Relaxed surfaces of Sn2Te5 (C2/m)

Miller indices refer to the conventional cell with roughly a = 14.5 Å, b = 4.3 Å, c = 9.8 Å, beta = 123.3°. A slab's termination, or an adsorbate's site, needn't be the most stable one. Unless it was free, the lattice is the bulk crystal's, which may come from another functional.

A (100) slab (4 Sn and 10 Te atoms), relaxed in RPBE:
14
Lattice="4.2881 0 0 0 9.6727 0 0 0 23.088" pbc="T T F"
Sn 0 2.871 6.803
Te 2.144 0.762 7.051
Te 0 7.181 7.155
Te 2.144 5.364 8.409
Te 0 3.561 9.608
Te 2.144 0.274 9.851
Sn 0 7.814 9.947
Sn 2.144 8.807 13.141
Te 0 6.674 13.237
Te 2.144 3.387 13.48
Te 0 1.585 14.679
Te 2.144 9.441 15.933
Te 0 6.186 16.036
Sn 2.144 4.077 16.285

A (100) slab with N added as an adsorbate (1 N, 8 Sn and 20 Te atoms), relaxed in RPBE with the first 14 atoms held:
29
Lattice="8.5761 0 0 0 9.6727 0 0 0 23.088" pbc="T T F"
Sn 0 2.871 5.553
Sn 4.288 2.871 5.553
Te 2.144 0.762 5.801
Te 6.432 0.762 5.801
Te 0 7.181 5.905
Te 4.288 7.181 5.905
Te 2.144 5.364 7.159
Te 6.432 5.364 7.159
Te 0 3.561 8.358
Te 4.288 3.561 8.358
Te 2.144 0.274 8.601
Te 6.432 0.274 8.601
Sn 0 7.814 8.697
Sn 4.288 7.814 8.697
Sn 2.301 8.831 12.03
Sn 6.282 8.831 12.028
Te 0.003 6.869 12.121
Te 2.062 3.544 12.389
Te 6.523 3.543 12.39
Te 4.291 6.568 12.416
Te 4.291 1.842 13.473
Te 0.003 1.613 13.559
Te 2.216 9.574 14.822
Te 6.366 9.573 14.821
Te 0.002 6.885 14.989
Te 4.292 6.06 15.164
Sn 1.916 3.877 15.329
Sn 6.663 3.877 15.33
N 0.002 4.958 15.524

A (100) slab with N added as an adsorbate (1 N, 8 Sn and 20 Te atoms), relaxed in RPBE with the first 14 atoms held:
29
Lattice="8.5761 0 0 0 9.6727 0 0 0 23.088" pbc="T T F"
Sn 0 2.871 5.553
Sn 4.288 2.871 5.553
Te 2.144 0.762 5.801
Te 6.432 0.762 5.801
Te 0 7.181 5.905
Te 4.288 7.181 5.905
Te 2.144 5.364 7.159
Te 6.432 5.364 7.159
Te 0 3.561 8.358
Te 4.288 3.561 8.358
Te 2.144 0.274 8.601
Te 6.432 0.274 8.601
Sn 0 7.814 8.697
Sn 4.288 7.814 8.697
Te 4.295 6.786 12.202
N 0.007 7.845 12.16
Sn 1.915 8.95 12.225
Sn 6.674 8.948 12.226
Te 2.212 3.259 12.702
Te 6.383 3.259 12.698
Te 0.006 5.95 12.76
Te 4.295 1.356 14.003
Te 0.009 1.548 13.96
Te 4.296 6.256 14.986
Te 2.088 9.298 15.14
Te 6.507 9.299 15.14
Sn 2.369 3.972 15.51
Sn 6.224 3.971 15.505
Te 0.008 5.923 15.575

A (100) slab with N added as an adsorbate (1 N, 8 Sn and 20 Te atoms), relaxed in RPBE with the first 14 atoms held:
29
Lattice="8.5761 0 0 0 9.6727 0 0 0 23.088" pbc="T T F"
Sn 0 2.871 5.553
Sn 4.288 2.871 5.553
Te 2.144 0.762 5.801
Te 6.432 0.762 5.801
Te 0 7.181 5.905
Te 4.288 7.181 5.905
Te 2.144 5.364 7.159
Te 6.432 5.364 7.159
Te 0 3.561 8.358
Te 4.288 3.561 8.358
Te 2.144 0.274 8.601
Te 6.432 0.274 8.601
Sn 0 7.814 8.697
Sn 4.288 7.814 8.697
Sn 6.409 8.841 11.926
Te 4.238 6.731 12.033
Sn 2.059 8.852 11.967
Te 6.456 3.538 12.197
Te 8.515 6.741 12.201
Te 2.027 3.689 12.595
Te 4.267 1.887 13.42
Te 0.015 1.658 13.55
Te 6.303 9.604 14.704
Te 2.134 9.583 14.756
Te 4.324 6.281 14.859
Sn 6.258 4.013 15.028
Te 8.201 6.694 15.136
Sn 2.287 4.088 15.578
N 0.972 5.644 16.005

A (100) slab with N added as an adsorbate (1 N, 8 Sn and 20 Te atoms), relaxed in RPBE with the first 14 atoms held:
29
Lattice="8.5761 0 0 0 9.6727 0 0 0 23.088" pbc="T T F"
Sn 0 2.871 5.553
Sn 4.288 2.871 5.553
Te 2.144 0.762 5.801
Te 6.432 0.762 5.801
Te 0 7.181 5.905
Te 4.288 7.181 5.905
Te 2.144 5.364 7.159
Te 6.432 5.364 7.159
Te 0 3.561 8.358
Te 4.288 3.561 8.358
Te 2.144 0.274 8.601
Te 6.432 0.274 8.601
Sn 0 7.814 8.697
Sn 4.288 7.814 8.697
Sn 6.505 8.659 11.869
Te 6.272 3.692 11.956
Sn 2.077 8.986 12.028
Te 0.111 6.586 12.145
Te 4.202 6.781 12.103
Te 2.184 3.457 12.26
Te 4.351 1.703 13.095
Te 8.378 1.63 13.504
Te 6.457 9.425 14.628
Sn 6.363 4.085 14.84
Te 0.107 5.973 14.902
Te 4.306 6.335 14.86
Te 2.367 9.576 14.931
N 1.103 1.541 15.128
Sn 2.176 3.616 15.179

A (100) slab (8 Sn and 20 Te atoms), relaxed in RPBE with the first 14 atoms held:
28
Lattice="8.5761 0 0 0 9.6727 0 0 0 23.088" pbc="T T F"
Sn 0 2.871 5.553
Sn 4.288 2.871 5.553
Te 2.144 0.762 5.801
Te 6.432 0.762 5.801
Te 0 7.181 5.905
Te 4.288 7.181 5.905
Te 2.144 5.364 7.159
Te 6.432 5.364 7.159
Te 0 3.561 8.358
Te 4.288 3.561 8.358
Te 2.144 0.274 8.601
Te 6.432 0.274 8.601
Sn 0 7.814 8.697
Sn 4.288 7.814 8.697
Sn 2.144 8.842 11.887
Sn 6.433 8.843 11.887
Te 0 6.711 11.989
Te 4.288 6.711 11.989
Te 2.144 3.462 12.24
Te 6.432 3.462 12.24
Te 0 1.647 13.425
Te 4.289 1.647 13.427
Te 2.144 9.489 14.672
Te 6.433 9.489 14.672
Te 0 6.257 14.797
Te 4.289 6.257 14.797
Sn 2.145 4.147 15.045
Sn 6.432 4.147 15.045

A (100) slab with H added as an adsorbate (1 H, 8 Sn and 20 Te atoms), relaxed in RPBE with the first 14 atoms held:
29
Lattice="8.5761 0 0 0 9.6727 0 0 0 23.088" pbc="T T F"
Sn 0 2.871 5.553
Sn 4.288 2.871 5.553
Te 2.144 0.762 5.801
Te 6.432 0.762 5.801
Te 0 7.181 5.905
Te 4.288 7.181 5.905
Te 2.144 5.364 7.159
Te 6.432 5.364 7.159
Te 0 3.561 8.358
Te 4.288 3.561 8.358
Te 2.144 0.274 8.601
Te 6.432 0.274 8.601
Sn 0 7.814 8.697
Sn 4.288 7.814 8.697
Sn 2.085 8.933 11.946
Sn 6.508 8.932 11.943
Te 0.009 6.905 12.182
Te 4.298 6.866 12.156
Te 2.086 3.91 12.576
Te 6.503 3.91 12.574
Te 4.292 2.01 13.531
Te 0.004 1.901 13.592
Te 2.179 0.063 14.706
Te 6.402 0.063 14.703
Te 4.287 6.538 14.995
Sn 2.27 4.309 15.427
Sn 6.302 4.311 15.423
Te 8.57 6.3 15.888
H 8.573 5.754 17.496

A (100) slab with H added as an adsorbate (1 H, 8 Sn and 20 Te atoms), relaxed in RPBE with the first 14 atoms held:
29
Lattice="8.5761 0 0 0 9.6727 0 0 0 23.088" pbc="T T F"
Sn 0 2.871 5.553
Sn 4.288 2.871 5.553
Te 2.144 0.762 5.801
Te 6.432 0.762 5.801
Te 0 7.181 5.905
Te 4.288 7.181 5.905
Te 2.144 5.364 7.159
Te 6.432 5.364 7.159
Te 0 3.561 8.358
Te 4.288 3.561 8.358
Te 2.144 0.274 8.601
Te 6.432 0.274 8.601
Sn 0 7.814 8.697
Sn 4.288 7.814 8.697
Te 0.002 6.799 12.014
Sn 6.464 8.848 12.005
Sn 2.115 8.85 12.006
Te 4.289 6.755 12.282
Te 2.085 3.782 12.728
Te 6.49 3.782 12.728
Te 4.288 1.893 13.683
Te -0.001 1.777 13.776
H -0.001 6.617 14.256
Te 2.15 9.558 14.795
Te 6.425 9.557 14.794
Te 4.287 6.458 15.112
Sn 2.236 4.241 15.585
Sn 6.338 4.241 15.585
Te 8.574 6.24 15.986

A (100) slab with H added as an adsorbate (1 H, 8 Sn and 20 Te atoms), relaxed in RPBE with the first 14 atoms held:
29
Lattice="8.5761 0 0 0 9.6727 0 0 0 23.088" pbc="T T F"
Sn 0 2.871 5.553
Sn 4.288 2.871 5.553
Te 2.144 0.762 5.801
Te 6.432 0.762 5.801
Te 0 7.181 5.905
Te 4.288 7.181 5.905
Te 2.144 5.364 7.159
Te 6.432 5.364 7.159
Te 0 3.561 8.358
Te 4.288 3.561 8.358
Te 2.144 0.274 8.601
Te 6.432 0.274 8.601
Sn 0 7.814 8.697
Sn 4.288 7.814 8.697
Te 4.316 6.942 11.897
Te 8.547 6.952 11.884
Sn 2.141 9.022 11.887
Sn 6.435 9.064 11.889
Te 2.139 3.639 12.296
Te 6.434 3.675 12.357
Te 4.3 1.83 13.536
Te 8.565 1.825 13.539
Te 6.432 0.008 14.744
Te 2.144 9.647 14.703
Sn 2.137 4.906 14.793
Te 4.394 6.603 14.97
Te 8.465 6.593 15.01
Sn 6.429 4.347 15.181
H 2.149 3.726 16.075

A (100) slab with H added as an adsorbate (1 H, 8 Sn and 20 Te atoms, net moment 0.4 μB), relaxed in RPBE with the first 14 atoms held:
29
Lattice="8.5761 0 0 0 9.6727 0 0 0 23.088" pbc="T T F"
Sn 0 2.871 5.553
Sn 4.288 2.871 5.553
Te 2.144 0.762 5.801
Te 6.432 0.762 5.801
Te 0 7.181 5.905
Te 4.288 7.181 5.905
Te 2.144 5.364 7.159
Te 6.432 5.364 7.159
Te 0 3.561 8.358
Te 4.288 3.561 8.358
Te 2.144 0.274 8.601
Te 6.432 0.274 8.601
Sn 0 7.814 8.697
Sn 4.288 7.814 8.697
Sn 6.397 8.957 11.91
Te 4.2 6.954 12.015
Te 8.57 6.9 12.1
Sn 2.133 9.073 12.061
Te 6.258 3.732 12.434
Te 2.155 3.759 12.442
Te 8.437 2.103 13.277
Te 4.286 1.761 13.724
Te 6.431 0.005 14.708
H 1.138 0.964 15.007
Te 8.513 6.537 14.96
Te 2.366 9.435 15.071
Te 4.253 6.441 15.183
Sn 2.093 4.436 15.291
Sn 6.384 4.428 15.306

A (100) slab (6 Sn and 15 Te atoms), relaxed in r2SCAN+rVV10:
21
Lattice="4.2881 0 0 0 9.6727 0 0 0 28.9808" pbc="T T F"
Sn 0 2.976 7.072
Te 2.144 0.936 7.29
Te 0 7.235 7.315
Te 2.144 5.474 8.63
Te 0 3.701 9.839
Sn 0 7.923 10.037
Te 2.144 0.327 10.055
Sn 2.144 8.568 13.041
Te 0 6.524 13.07
Te 2.144 3.17 13.209
Te 0 1.408 14.49
Te 2.144 9.319 15.772
Sn 2.144 3.921 15.94
Te 0 5.964 15.911
Te 2.144 2.489 18.926
Sn 0 4.565 18.944
Te 0 8.787 19.142
Te 2.144 7.015 20.351
Te 2.144 1.88 21.691
Te 0 5.254 21.666
Sn 0 9.512 21.908

A (312) slab (12 Sn and 30 Te atoms), relaxed in r2SCAN+rVV10:
42
Lattice="9.6616 0 0 -1.5724 12.8312 0 0 0 26.7555" pbc="T T F"
Te 3.975 2.252 7.217
Sn 2.386 8.363 7.602
Te 2.363 11.261 7.646
Te 3.741 4.828 8.277
Te 1.07 4.868 9.046
Sn -0.167 10.899 9.095
Te 0.963 0.941 9.485
Sn 5.262 1.782 9.628
Te 4.544 11.916 9.56
Te 4.25 7.951 9.723
Te 1.489 7.911 10.482
Sn 8.339 0.372 11.134
Te 7.93 7.369 11.125
Te 7.456 3.234 11.232
Te 2.971 1.633 11.525
Sn 2.272 4.525 11.621
Te 1.241 10.533 11.596
Te 7.888 10.067 12.349
Te 5.022 9.745 13.071
Sn 5.307 3.01 13.203
Te -0.107 3.947 13.296
Te 4.972 5.868 13.459
Sn -0.442 6.805 13.552
Te 9.504 0.07 13.684
Te 5.065 12.579 14.406
Sn 2.592 5.29 15.135
Te 1.893 8.182 15.23
Te 2.051 12.114 15.159
Te 7.07 6.581 15.524
Te 6.596 2.446 15.631
Sn 6.187 9.443 15.622
Te 3.375 1.904 16.273
Te 0.615 1.864 17.033
Sn -0.397 8.033 17.128
Te -1.252 10.73 17.196
Te 3.901 8.874 17.271
Te 3.795 4.947 17.709
Sn 3.459 11.747 17.661
Te 1.123 4.987 18.478
Te 0.929 11.385 19.109
Sn 2.478 1.452 19.153
Te 0.89 7.563 19.539
